Relaxed point defects in Ba5P3O13Cu (P63/m)

Each is one defect in a periodic cell, named by the atoms that it adds and removes. Nearby atoms may have rearranged, and its site needn't be the most stable one. Unless it was free, the lattice is the bulk crystal's, which may come from another functional.

One O vacancy (Ba20Cu4O51P12, charge +2), loosely relaxed in r2SCAN:
87
Lattice="-5.1856 8.9818 0 -10.3713 0 0 0 0 15.1677" pbc="T T T"
Ba -5.066 2.908 0.035
O -8.399 8.178 0.627
O -13.303 6.652 0.671
O -9.433 2.242 0.867
O -8.841 4.705 1.366
P -8.72 3.249 1.846
O -12.047 4.803 1.805
Ba -6.623 6.342 1.751
Ba -7.55 0.049 1.905
O -4.236 1.146 1.939
O -7.233 2.892 1.94
O -4.216 4.812 1.874
P -13.318 5.688 1.881
P -9.104 8.62 1.926
Ba -1.602 2.184 1.984
O -10.419 7.817 2.034
O -8.163 8.255 3.094
O -9.49 3.106 3.166
O -13.231 6.554 3.155
Ba -10.35 5.79 3.744
Ba -5.217 3.039 3.764
O -7.167 0.72 4.386
O -2.344 2.51 4.449
O -6.296 5.741 4.354
Cu -5.801 7.461 4.851
P -6.359 0.348 5.641
O -7.04 3.724 5.603
O -8.452 5.838 5.648
O -11.041 7.865 5.565
O -5.136 1.282 5.731
Ba -9.274 2.241 5.702
P -2.386 3.421 5.698
O -3.721 4.198 5.683
O -11.592 4.432 5.689
P -7.039 5.253 5.68
Ba -2.901 0.024 5.779
Ba -13.619 6.796 5.81
O -5.259 8.88 5.842
O -7.256 0.557 6.867
O -2.35 2.515 6.937
O -6.227 5.718 6.886
Ba -5.236 3.118 7.649
Ba -10.326 6.023 7.583
Cu -5.219 8.891 7.683
O -9.373 3.288 8.099
O -8.377 8.258 8.248
O -13.229 6.66 8.306
P -8.662 3.697 9.399
O -10.341 0.048 9.512
Ba -7.644 0.227 9.503
O -4.251 1.24 9.472
Ba -1.508 2.275 9.474
O -7.228 3.134 9.491
O -4.075 4.783 9.505
O -11.92 4.909 9.497
O -8.626 5.239 9.475
P -13.228 5.728 9.532
Ba -6.387 6.614 9.46
O -10.526 7.944 9.473
P -9.178 8.699 9.492
O -9.515 3.196 10.582
O -8.397 8.263 10.745
O -13.213 6.609 10.793
Cu -10.293 0.139 11.344
Ba -5.061 3.051 11.378
Ba -10.395 6.068 11.371
O -7.081 0.967 12.026
O -6.142 5.88 11.966
O -2.251 2.431 12.074
Ba -8.945 2.765 12.992
O -10.275 0.153 13.194
P -6.869 5.451 13.244
O -8.384 5.757 13.208
O -11.387 7.869 13.211
Ba -7.743 8.832 13.247
P -6.329 0.423 13.257
O -4.926 1.072 13.276
P -2.226 3.308 13.339
Ba -14.108 6.832 13.254
O -6.689 3.923 13.404
O -11.354 4.228 13.354
O -3.519 4.156 13.363
O -6.201 6.17 14.426
O -7.075 0.866 14.538
O -2.251 2.388 14.589
Cu -9.916 0.883 14.82
Ba -10.511 6.132 15.052

One O vacancy (Ba20Cu4O51P12, charge +1, atomic moments summing to 0.4 μB), relaxed in r2SCAN:
87
Lattice="-5.1856 8.9818 0 -10.3713 0 0 0 0 15.1677" pbc="T T T"
O -9.459 3.185 0.617
O -13.222 6.625 0.64
O -8.372 8.229 0.658
Ba -6.412 6.602 1.761
Ba -7.679 0.148 1.865
O -4.189 1.229 1.915
Ba -1.468 2.278 1.878
O -7.231 3.036 1.851
P -8.66 3.611 1.862
O -4.114 4.778 1.85
O -11.958 4.903 1.945
O -8.596 5.159 1.892
P -13.269 5.724 1.891
O -10.509 7.949 1.931
P -9.147 8.686 1.912
O -9.442 3.124 3.103
O -13.331 6.648 3.127
O -8.325 8.248 3.148
Ba -5.2 3.085 3.69
Ba -10.288 6.007 3.791
O -7.226 0.679 4.415
O -2.258 2.501 4.428
O -6.249 5.806 4.371
Cu -5.773 7.526 4.857
O -5.128 1.313 5.634
O -7.007 3.764 5.575
O -3.681 4.192 5.62
P -6.369 0.396 5.657
Ba -9.269 2.317 5.663
P -2.339 3.423 5.66
O -11.554 4.45 5.673
P -6.981 5.29 5.688
O -8.387 5.891 5.717
O -11.064 7.905 5.669
Ba -2.899 0.058 5.763
Ba -13.607 6.78 5.788
O -5.235 8.961 5.799
O -7.2 0.707 6.908
O -2.326 2.538 6.921
O -6.14 5.703 6.897
Ba -5.21 3.094 7.601
Ba -10.312 5.983 7.624
Cu -5.215 8.866 7.627
O -9.413 3.216 8.178
O -8.417 8.18 8.218
O -13.169 6.596 8.283
O -4.249 1.194 9.42
Ba -7.664 0.186 9.502
Ba -1.479 2.231 9.476
O -7.208 3.093 9.453
P -8.657 3.628 9.458
O -4.057 4.747 9.49
O -11.9 4.858 9.531
O -8.631 5.173 9.523
P -13.203 5.684 9.526
Ba -6.391 6.545 9.48
O -10.532 7.9 9.512
P -9.185 8.653 9.471
O -5.168 8.943 9.457
O -9.437 3.11 10.678
O -8.369 8.247 10.711
O -13.209 6.586 10.77
Ba -5.164 2.992 11.336
Cu -5.182 8.956 11.295
Ba -10.359 5.999 11.422
O -7.147 0.779 12.035
O -2.256 2.402 12.029
O -6.111 5.81 12.011
O -10.368 0.005 13.116
Ba -9.162 2.428 13.217
O -6.911 3.788 13.238
Ba -14.046 6.734 13.247
Ba -7.882 8.827 13.237
P -6.348 0.355 13.278
O -4.999 1.112 13.259
P -2.289 3.309 13.273
O -3.618 4.099 13.255
O -11.469 4.292 13.289
P -6.881 5.332 13.254
O -8.321 5.887 13.287
O -11.269 7.816 13.295
O -7.124 0.798 14.537
O -2.285 2.417 14.535
O -6.095 5.774 14.509
Cu -10.359 0.032 14.958
Ba -5.173 2.993 15.154
Ba -10.376 6.003 15.153

One Ba vacancy (Ba19Cu4O52P12, charge -2), loosely relaxed in r2SCAN:
87
Lattice="-5.1856 8.9818 0 -10.3713 0 0 0 0 15.1677" pbc="T T T"
O -9.497 3.134 0.696
O -13.287 6.654 0.698
O -8.333 8.171 0.698
Ba -7.612 0.228 1.827
Ba -1.585 2.265 1.828
Ba -6.353 6.48 1.827
O -11.931 4.915 1.867
O -8.656 5.167 1.869
O -10.517 7.872 1.867
O -15.553 8.981 1.863
P -8.759 3.625 1.956
P -13.218 5.77 1.958
P -9.132 8.558 1.957
O -4.103 1.086 2.105
O -7.375 3.002 2.1
O -4.074 4.876 2.106
O -9.645 3.298 3.186
O -13.065 6.699 3.189
O -8.405 7.958 3.187
Ba -5.187 2.986 3.597
Cu -5.189 8.98 3.738
Ba -10.371 5.989 3.802
O -7.202 0.734 4.457
O -2.225 2.376 4.459
O -6.128 5.863 4.46
O -5.018 1.12 5.625
Ba -9.164 2.413 5.642
O -6.897 3.782 5.623
O -3.648 4.077 5.624
Ba -14.064 6.728 5.644
Ba -7.892 8.818 5.643
O -5.193 8.98 5.647
P -6.361 0.358 5.687
P -2.318 3.293 5.688
O -11.506 4.287 5.734
P -6.879 5.325 5.688
O -8.331 5.855 5.735
O -11.272 7.819 5.734
O -7.113 0.822 6.953
O -2.345 2.409 6.954
O -6.099 5.74 6.954
Cu -5.188 8.979 7.536
Ba -5.188 2.99 7.606
Ba -10.371 5.99 7.558
O -9.413 3.154 8.208
O -13.305 6.569 8.207
O -8.396 8.237 8.207
O -11.95 4.885 9.448
O -8.625 5.168 9.447
O -10.532 7.902 9.448
O -15.554 8.98 9.425
Ba -7.674 0.177 9.483
O -4.261 1.2 9.489
Ba -1.508 2.237 9.488
O -7.202 3.081 9.49
P -8.647 3.619 9.467
O -4.098 4.692 9.488
P -13.282 5.675 9.468
Ba -6.371 6.561 9.485
P -9.183 8.663 9.467
O -9.435 3.159 10.707
O -13.292 6.589 10.707
O -8.388 8.215 10.707
Cu -5.19 8.98 11.33
Ba -10.372 5.987 11.355
Ba -5.181 2.993 11.638
O -7.112 0.792 11.972
O -2.318 2.422 11.971
O -6.121 5.754 11.972
O -0.007 0.002 13.205
O -11.345 4.256 13.158
O -8.381 6.005 13.157
O -11.368 7.698 13.161
P -6.425 0.249 13.257
Ba -9.133 2.397 13.323
P -2.19 3.292 13.253
P -6.937 5.436 13.256
Ba -14.092 6.71 13.32
Ba -7.891 8.858 13.322
O -5.088 0.97 13.404
O -6.996 3.917 13.4
O -3.476 4.102 13.392
O -7.384 0.517 14.423
O -1.959 2.331 14.425
O -6.222 6.126 14.423
Cu -0.004 0 15.125
Ba -10.369 5.985 15.111

One P vacancy (Ba20Cu4O52P11, charge -5), loosely relaxed in r2SCAN:
87
Lattice="-5.1856 8.9818 0 -10.3713 0 0 0 0 15.1677" pbc="T T T"
Ba -5.048 2.96 0.055
Cu -10.334 0.366 0.196
Ba -10.586 5.984 0.164
O -9.573 2.045 0.364
O -13.23 6.716 0.63
O -8.791 7.919 0.619
O -5.895 7.846 0.934
Ba -7.805 0.788 1.916
O -3.844 1.15 1.864
Ba -11.346 2.674 1.949
O -4.343 5.04 1.89
Ba -7.062 5.774 1.882
P -13.491 5.96 1.944
P -9.266 8.614 1.909
O -6.582 3.065 1.957
O -10.758 8.251 2.037
O -9.503 4.928 2.137
O -12.252 5.069 2.149
Cu -5.489 8.728 2.485
O -13.514 6.949 3.118
O -8.559 7.995 3.138
O -10.034 1.083 3.54
Ba -4.949 2.962 3.725
Ba -10.591 6.249 3.841
O -2.269 2.55 4.537
O -6.993 0.857 4.585
O -6.177 6.108 4.569
Ba -7.509 8.927 5.362
Ba -9.149 2.361 5.458
O -6.815 3.865 5.541
Ba -14.168 7.066 5.582
O -11.357 4.347 5.736
O -3.519 4.367 5.722
P -6.902 5.396 5.715
O -8.378 5.84 5.739
P -6.23 0.457 5.844
O -4.806 1.049 5.789
P -2.258 3.477 5.758
O -11.364 7.907 5.985
O -10.307 0.143 6.156
O -2.33 2.625 7.039
O -6.178 5.739 7.039
O -6.944 1.07 7.072
Ba -5.119 3.111 7.56
Ba -10.295 6.044 7.555
Cu -10.323 0.117 7.879
O -9.354 3.276 8.155
O -8.302 8.239 8.233
O -13.279 6.65 8.261
P -8.612 3.714 9.428
Ba -7.603 0.199 9.488
O -4.167 1.216 9.463
Ba -1.438 2.309 9.495
O -7.176 3.147 9.481
O -4.033 4.744 9.502
O -11.892 4.957 9.479
O -8.561 5.261 9.454
P -13.226 5.745 9.504
Ba -6.317 6.649 9.506
O -10.455 7.927 9.48
P -9.094 8.671 9.48
O -10.279 0.089 9.65
O -9.438 3.27 10.646
O -13.242 6.619 10.769
O -8.329 8.246 10.75
Cu -10.361 0.054 11.418
Ba -5.067 2.967 11.354
Ba -10.31 5.999 11.438
O -6.926 0.813 11.913
O -6.203 5.674 11.921
O -2.258 2.45 11.993
O -10.375 0.019 13.175
P -6.209 0.32 13.196
O -4.826 1.011 13.217
Ba -9.094 2.363 13.231
P -2.25 3.349 13.249
O -6.814 3.633 13.195
O -3.535 4.209 13.2
P -6.904 5.173 13.202
O -8.382 5.62 13.247
O -11.228 7.77 13.161
O -11.383 4.271 13.252
Ba -14.221 6.862 13.468
Ba -7.69 8.712 13.618
O -7.007 0.752 14.416
O -6.141 5.682 14.414
O -2.3 2.476 14.507

One P vacancy (Ba20Cu4O52P11, charge -4, atomic moments summing to 1 μB), loosely relaxed in r2SCAN:
87
Lattice="-5.1856 8.9818 0 -10.3713 0 0 0 0 15.1677" pbc="T T T"
Cu -5.264 8.932 0.017
Ba -5.035 2.965 0.074
Ba -10.597 6.138 0.114
O -9.748 1.619 0.415
O -13.302 6.748 0.578
O -8.644 8.023 0.588
O -5.714 7.869 1.383
Ba -7.791 0.733 1.934
O -3.818 1.202 1.887
Ba -11.427 2.662 1.937
O -6.624 3.036 1.915
O -4.299 5.008 1.886
Ba -7.039 5.721 1.893
P -13.485 5.979 1.902
P -9.181 8.658 1.889
O -9.491 4.942 1.961
O -10.671 8.251 1.967
O -12.204 5.134 2.056
Cu -5.416 8.82 2.838
O -13.491 6.957 3.085
O -8.493 8.022 3.118
O -9.955 1.316 3.581
Ba -5.002 2.972 3.72
Ba -10.533 6.229 3.786
O -2.307 2.53 4.496
O -6.149 6.033 4.532
O -7.003 0.857 4.582
Ba -7.568 8.905 5.47
Ba -9.128 2.358 5.611
O -6.846 3.852 5.58
Ba -14.155 7.023 5.584
P -2.259 3.45 5.72
O -11.363 4.332 5.68
O -3.525 4.335 5.725
P -6.889 5.388 5.707
O -8.353 5.879 5.732
P -6.232 0.434 5.827
O -4.818 1.053 5.782
O -11.34 7.882 5.922
O -10.323 0.082 6.198
O -2.293 2.584 6.997
O -6.146 5.753 7.014
O -6.946 1.012 7.072
Ba -10.315 6.022 7.533
Ba -5.119 3.098 7.553
Cu -10.325 0.051 7.93
O -9.404 3.241 8.239
O -13.258 6.647 8.237
O -8.326 8.258 8.219
Ba -7.617 0.205 9.477
O -4.203 1.218 9.474
Ba -1.433 2.287 9.471
O -7.185 3.161 9.489
P -8.63 3.705 9.482
O -4.041 4.759 9.49
O -11.896 4.933 9.455
O -8.591 5.254 9.473
P -13.217 5.739 9.475
Ba -6.343 6.636 9.478
O -10.476 7.918 9.465
P -9.126 8.675 9.465
O -10.292 0.068 9.722
O -9.411 3.269 10.733
O -13.208 6.616 10.741
O -8.352 8.24 10.729
Ba -5.13 3.03 11.34
Ba -10.329 5.982 11.412
Cu -10.36 0.052 11.49
O -7.048 0.889 11.928
O -6.131 5.727 11.935
O -2.207 2.428 11.988
O -11.248 7.84 13.089
P -6.273 0.383 13.167
O -4.901 1.097 13.159
P -2.235 3.319 13.247
O -6.858 3.746 13.248
O -3.525 4.171 13.179
P -6.872 5.289 13.222
O -8.329 5.806 13.233
O -11.38 4.263 13.293
Ba -14.101 6.796 13.312
O -5.222 8.949 13.257
Ba -9.105 2.393 13.361
Ba -7.841 8.761 13.384
O -7.03 0.774 14.425
O -6.095 5.804 14.427
O -2.293 2.433 14.493

One interstitial O atom (Ba20Cu4O53P12, charge -2), loosely relaxed in r2SCAN:
89
Lattice="-5.1856 8.9818 0 -10.3713 0 0 0 0 15.1677" pbc="T T T"
Cu -10.358 0.031 0.182
O -9.463 3.241 0.606
O -13.234 6.604 0.637
O -8.44 8.171 0.638
Ba -7.661 0.191 1.936
O -4.299 1.153 1.868
Ba -1.497 2.257 1.921
O -7.257 3.099 1.867
P -8.693 3.667 1.869
O -4.058 4.726 1.86
O -11.91 4.889 1.879
O -8.628 5.215 1.881
P -13.229 5.695 1.879
Ba -6.383 6.585 1.911
O -10.558 7.854 1.92
P -9.214 8.617 1.893
O -10.293 0.126 1.956
O -9.475 3.221 3.115
O -13.236 6.581 3.135
O -8.409 8.195 3.133
Ba -5.205 3.009 3.719
Cu -5.285 8.811 3.713
Ba -10.361 5.94 3.828
O -6.095 5.561 4.324
O -2.261 2.384 4.423
O -7.249 0.728 4.481
O -5.624 8.145 5.311
O -5.036 1.174 5.541
O -3.666 4.057 5.623
P -6.842 5.246 5.633
O -8.278 5.828 5.625
O -11.175 7.829 5.635
P -6.344 0.36 5.671
P -2.333 3.274 5.677
O -6.897 3.698 5.691
O -11.534 4.29 5.716
Ba -13.972 6.634 5.701
Ba -8.064 8.771 5.746
Ba -9.178 2.518 5.809
Cu -10.369 0.041 6.803
O -2.372 2.379 6.918
O -6.048 5.709 6.861
O -7.003 0.758 6.983
Ba -5.167 2.964 7.606
Ba -10.379 6.097 7.651
O -9.792 1.232 7.916
O -9.186 3.813 8.104
O -13.258 6.564 8.276
O -8.479 8.176 8.323
Ba -1.309 2.065 9.388
Ba -6.325 6.618 9.411
Ba -8.007 0.226 9.455
O -4.246 1.225 9.494
O -7.094 3.384 9.472
P -8.557 3.883 9.493
O -4.071 4.686 9.49
O -11.906 4.836 9.479
P -13.227 5.634 9.509
O -10.675 7.996 9.506
P -9.289 8.675 9.547
O -8.599 5.381 9.869
O -5.336 8.773 10.099
O -9.354 3.09 10.547
O -13.224 6.497 10.786
O -8.588 8.23 10.837
Ba -5.165 2.998 11.325
Ba -10.491 6.108 11.435
Cu -5.271 8.904 11.814
O -7.202 0.814 12.066
O -2.236 2.39 12.073
O -6.109 5.845 12.062
Ba -9.205 2.459 13.184
O -6.934 3.798 13.236
O -3.641 4.117 13.236
P -6.398 0.41 13.308
O -5.025 1.124 13.267
P -2.318 3.315 13.293
O -11.496 4.299 13.326
P -6.898 5.344 13.278
O -8.34 5.895 13.306
Ba -14.096 6.749 13.278
Ba -7.896 8.855 13.283
O -11.362 7.863 13.368
O -10.368 0.089 13.598
O -7.134 0.904 14.57
O -2.366 2.454 14.574
O -6.128 5.748 14.558
Ba -10.368 6 15.146
Ba -5.2 3.02 15.157

One interstitial O atom (Ba20Cu4O53P12, charge -1, atomic moments summing to 0.9 μB), loosely relaxed in r2SCAN:
89
Lattice="-5.1856 8.9818 0 -10.3713 0 0 0 0 15.1677" pbc="T T T"
Ba -5.194 3.017 -0.001
Cu -10.362 0.048 0.109
O -9.471 3.222 0.65
O -13.239 6.597 0.635
O -8.443 8.183 0.633
O -10.318 0.099 1.888
Ba -7.674 0.191 1.917
O -4.294 1.164 1.882
Ba -1.503 2.249 1.905
O -7.248 3.108 1.886
P -8.688 3.666 1.899
O -4.061 4.723 1.872
O -11.914 4.89 1.888
O -8.638 5.213 1.901
P -13.234 5.694 1.881
Ba -6.384 6.593 1.894
O -10.563 7.869 1.915
P -9.215 8.626 1.89
O -13.243 6.59 3.132
O -8.409 8.193 3.126
O -9.454 3.219 3.158
Ba -5.212 3.019 3.73
Cu -5.268 8.868 3.658
Ba -10.371 5.969 3.824
O -2.251 2.365 4.437
O -6.095 5.621 4.353
O -7.287 0.719 4.491
O -5.532 8.356 5.327
O -5.077 1.172 5.575
O -3.649 4.045 5.642
P -6.863 5.279 5.642
O -8.292 5.871 5.64
P -6.388 0.359 5.689
P -2.314 3.264 5.685
O -6.943 3.73 5.689
O -11.514 4.275 5.708
Ba -13.99 6.641 5.669
O -11.22 7.832 5.679
Ba -8.064 8.787 5.692
Ba -9.179 2.462 5.755
Cu -10.371 0.04 6.922
O -2.329 2.37 6.932
O -6.066 5.734 6.874
O -7.086 0.78 6.983
Ba -5.187 2.973 7.599
Ba -10.355 6.05 7.618
O -9.287 3.645 8.113
O -9.855 1.055 8.192
O -13.267 6.568 8.259
O -8.433 8.188 8.282
Ba -6.337 6.599 9.429
Ba -7.848 0.162 9.528
O -4.247 1.206 9.483
Ba -1.412 2.145 9.469
O -7.15 3.308 9.458
P -8.607 3.822 9.475
O -4.064 4.687 9.49
O -11.906 4.855 9.475
P -13.23 5.649 9.498
O -10.608 7.946 9.49
P -9.237 8.658 9.517
O -8.619 5.349 9.732
O -5.308 8.767 10.032
O -9.398 3.137 10.605
O -13.223 6.525 10.768
O -8.506 8.219 10.795
Ba -5.173 3 11.333
Ba -10.444 6.069 11.435
Cu -0.019 0.027 11.731
O -7.196 0.817 12.069
O -2.26 2.386 12.064
O -6.113 5.876 12.051
Ba -9.172 2.492 13.244
O -6.903 3.812 13.227
O -3.637 4.119 13.24
P -6.386 0.401 13.307
O -5.018 1.121 13.26
P -2.318 3.311 13.29
O -11.49 4.286 13.311
P -6.887 5.359 13.272
O -8.34 5.883 13.298
Ba -14.089 6.756 13.283
O -11.346 7.855 13.344
Ba -7.886 8.837 13.287
O -10.366 0.085 13.511
O -6.121 5.777 14.546
O -7.128 0.888 14.567
O -2.357 2.44 14.562
Ba -10.37 6.003 15.149

One interstitial Ba atom (Ba21Cu4O52P12, charge +2), relaxed in r2SCAN:
89
Lattice="-5.1856 8.9818 0 -10.3713 0 0 0 0 15.1677" pbc="T T T"
Cu -10.346 0.045 0.134
Ba -5.205 3.043 0.108
O -9.386 3.232 0.555
O -13.332 6.635 0.677
O -8.256 8.344 0.708
Ba -1.493 2.264 1.845
P -8.663 3.736 1.803
O -11.929 4.9 1.801
O -8.604 5.275 1.761
O -10.502 7.932 1.75
O -10.315 0.062 1.93
Ba -7.642 0.185 1.898
P -13.242 5.702 1.89
Ba -6.353 6.576 1.885
P -9.159 8.677 1.896
O -4.237 1.213 2.01
O -7.251 3.146 1.983
O -4.075 4.744 1.979
O -9.56 3.364 3.008
O -13.158 6.587 3.159
O -8.477 8.147 3.183
Ba -10.364 6.06 3.656
Cu -5.212 8.852 3.688
Ba -5.091 2.996 3.829
O -7.141 0.786 4.48
O -2.296 2.49 4.454
O -6.062 5.581 4.487
Ba -9.201 2.544 5.258
O -8.431 5.549 5.436
O -5.252 8.786 5.467
Ba -2.954 0.058 5.582
O -11.49 4.428 5.627
P -6.984 5.101 5.612
O -6.908 3.58 5.729
Ba -13.555 6.534 5.683
O -11.165 7.864 5.721
P -6.445 0.362 5.78
P -2.163 3.296 5.762
O -5.188 1.237 5.964
O -3.539 3.931 6.06
Cu -5.883 7.268 6.217
O -1.746 2.306 6.871
O -7.417 0.584 6.961
O -6.419 5.672 6.972
Ba -10.08 5.969 7.498
Ba -9.982 0.685 7.743
Ba -5.356 3.061 7.821
O -9.427 3.234 8.201
O -8.196 8.354 8.224
O -13.777 6.802 8.382
O -11.995 5.126 9.111
O -10.411 7.881 9.305
P -9.095 8.688 9.442
O -4.248 1.214 9.49
P -8.699 3.647 9.514
O -8.487 5.175 9.468
P -13.348 5.78 9.464
O -7.353 2.908 9.622
O -4.049 4.676 9.59
Ba -6.305 6.707 9.648
Ba -1.678 2.507 9.701
Ba -7.475 0.06 9.812
O -10.412 0.152 9.981
O -9.617 3.344 10.71
O -8.403 8.217 10.728
O -13.158 6.544 10.79
Ba -10.34 6.031 11.345
Ba -5.223 3.045 11.488
Cu -10.377 0.09 11.729
O -7.094 0.935 12.125
O -2.45 2.442 12.089
O -6.097 5.786 12.051
O -11.526 4.32 13.204
O -8.34 5.938 13.239
O -11.284 7.87 13.238
Ba -9.177 2.475 13.266
P -2.361 3.366 13.325
P -6.901 5.381 13.306
Ba -14.077 6.782 13.334
Ba -7.874 8.851 13.322
P -6.328 0.409 13.36
O -4.976 1.148 13.399
O -6.938 3.838 13.36
O -3.675 4.171 13.384
O -10.37 0.06 13.519
O -6.144 5.885 14.544
O -7.138 0.797 14.599
O -2.282 2.473 14.566
Ba -10.393 6.009 15.047

One interstitial Cu atom (Ba20Cu5O52P12, charge +1), loosely relaxed in r2SCAN:
89
Lattice="-5.1856 8.9818 0 -10.3713 0 0 0 0 15.1677" pbc="T T T"
Ba -5.201 3.006 0.016
Cu -5.228 8.952 0.073
O -13.276 6.592 0.646
O -8.427 8.171 0.649
O -9.476 3.176 0.652
Ba -7.711 0.165 1.89
O -4.285 1.165 1.873
Ba -1.512 2.242 1.875
O -7.249 3.093 1.881
P -8.692 3.643 1.895
O -4.094 4.713 1.889
O -11.943 4.885 1.888
O -8.663 5.188 1.884
P -13.266 5.686 1.895
Ba -6.406 6.568 1.898
O -10.579 7.879 1.877
P -9.224 8.623 1.888
O -0.026 -0.001 1.959
O -9.461 3.188 3.149
O -13.272 6.585 3.146
O -8.452 8.181 3.144
Ba -5.205 2.987 3.728
Cu -0.034 0.039 3.838
Ba -10.389 5.996 3.801
O -2.341 2.372 4.381
O -6.127 5.884 4.447
O -7.22 0.75 4.451
O -5.042 1.079 5.634
P -2.34 3.289 5.614
O -6.924 3.823 5.62
O -3.638 4.124 5.602
O -11.483 4.22 5.636
Ba -7.897 8.801 5.649
O -10.396 0.047 5.746
P -6.395 0.336 5.682
Ba -9.163 2.435 5.66
P -6.896 5.369 5.674
O -8.343 5.905 5.696
Ba -14.095 6.766 5.662
O -11.339 7.794 5.719
O -2.374 2.396 6.874
O -6.121 5.785 6.944
O -7.147 0.806 6.951
Ba -5.221 3.009 7.5
Ba -10.393 5.911 7.486
Cu -10.369 0.104 7.616
O -9.31 3.302 8.229
O -13.249 6.479 8.223
O -8.276 8.367 8.254
Ba -2.007 2.238 9.406
O -7.045 3.405 9.392
P -8.5 3.862 9.405
O -8.608 5.384 9.437
O -10.406 7.693 9.425
Ba -12.616 8.917 9.425
O -10.335 0.071 9.54
O -4.498 1.097 9.491
O -3.977 4.544 9.467
O -11.858 4.817 9.486
P -13.204 5.581 9.477
Ba -6.292 6.581 9.463
P -9.167 8.61 9.479
Cu -9.703 1.697 10.109
O -9.182 3.349 10.735
O -13.265 6.495 10.715
O -8.357 8.29 10.741
Ba -5.264 3.01 11.393
Ba -10.344 5.953 11.428
Cu -5.242 8.943 11.517
O -7.178 0.77 11.969
O -2.326 2.382 12.001
O -6.127 5.787 12.008
P -6.406 0.335 13.238
O -11.479 4.234 13.248
O -11.31 7.798 13.219
O -5.07 1.107 13.273
P -2.322 3.28 13.257
O -6.961 3.806 13.29
O -3.635 4.095 13.262
P -6.898 5.352 13.277
O -8.331 5.924 13.281
Ba -14.065 6.727 13.3
Ba -7.935 8.82 13.316
Ba -9.19 2.388 13.352
O -5.238 8.94 13.37
O -7.23 0.737 14.475
O -2.316 2.378 14.504
O -6.102 5.804 14.514
Ba -10.394 5.984 15.139

O in place of one Ba atom (Ba19Cu4O53P12, charge -2), loosely relaxed in r2SCAN:
88
Lattice="-5.1856 8.9818 0 -10.3713 0 0 0 0 15.1677" pbc="T T T"
Ba -4.95 3.018 0.068
O -9.17 3.192 0.593
O -8.66 8.107 0.582
O -13.315 6.688 0.662
O -0.754 0.353 1.481
O -12.051 4.868 1.839
Ba -6.461 6.701 1.848
Ba -7.637 0.271 1.857
O -4.652 1.014 1.854
O -7.005 3.285 1.878
P -8.506 3.681 1.881
O -4.215 4.889 1.898
O -8.649 5.23 1.903
P -13.301 5.749 1.896
O -10.705 7.67 1.909
P -9.406 8.518 1.865
O -15.269 8.728 2.424
O -9.187 3.151 3.142
O -8.583 8.149 3.11
O -13.237 6.608 3.181
Ba -4.952 2.995 3.692
Ba -10.474 5.798 3.771
Cu -10.392 0.121 4.134
O -7.214 0.705 4.472
O -6.161 6.003 4.486
O -2.325 2.319 4.572
O -6.782 3.803 5.549
O -5.026 1.107 5.636
Ba -9.086 2.481 5.64
Ba -7.937 8.788 5.605
P -6.361 0.334 5.69
O -3.574 4.186 5.688
P -6.876 5.342 5.67
O -8.365 5.76 5.719
Ba -14.105 6.82 5.661
O -11.265 7.796 5.727
P -2.318 3.272 5.758
O -11.423 4.161 5.793
O -10.456 0.152 5.94
O -7.11 0.797 6.96
O -6.139 5.749 6.967
O -2.447 2.448 7.061
Ba -10.374 5.988 7.543
Ba -5.175 3.014 7.553
Cu -10.405 0.081 7.726
O -9.417 3.199 8.218
O -13.282 6.619 8.224
O -8.424 8.197 8.207
O -10.358 0.009 9.539
Ba -7.67 0.179 9.465
O -4.292 1.168 9.461
Ba -1.485 2.277 9.468
O -7.201 3.131 9.468
P -8.648 3.668 9.466
O -4.089 4.739 9.465
O -11.941 4.917 9.466
O -8.632 5.214 9.467
P -13.266 5.716 9.473
Ba -6.382 6.595 9.463
O -10.559 7.871 9.463
P -9.21 8.631 9.46
O -9.418 3.203 10.715
O -13.281 6.607 10.73
O -8.421 8.196 10.711
Cu -10.388 0.088 11.352
Ba -5.155 3.015 11.359
Ba -10.381 5.983 11.379
O -2.428 2.449 11.871
O -7.095 0.799 11.952
O -6.121 5.76 11.961
O -10.376 0.111 13.15
P -6.352 0.338 13.224
P -2.306 3.273 13.176
O -11.411 4.16 13.152
O -3.559 4.19 13.241
P -6.863 5.335 13.247
O -8.346 5.768 13.204
O -11.251 7.801 13.195
O -5.021 1.118 13.285
Ba -9.079 2.471 13.283
O -6.781 3.795 13.341
Ba -14.098 6.849 13.318
Ba -7.947 8.784 13.297
O -7.214 0.705 14.437
O -2.326 2.313 14.358
O -6.135 5.955 14.447
Cu -0.234 0.293 14.949
Ba -10.438 5.822 15.166
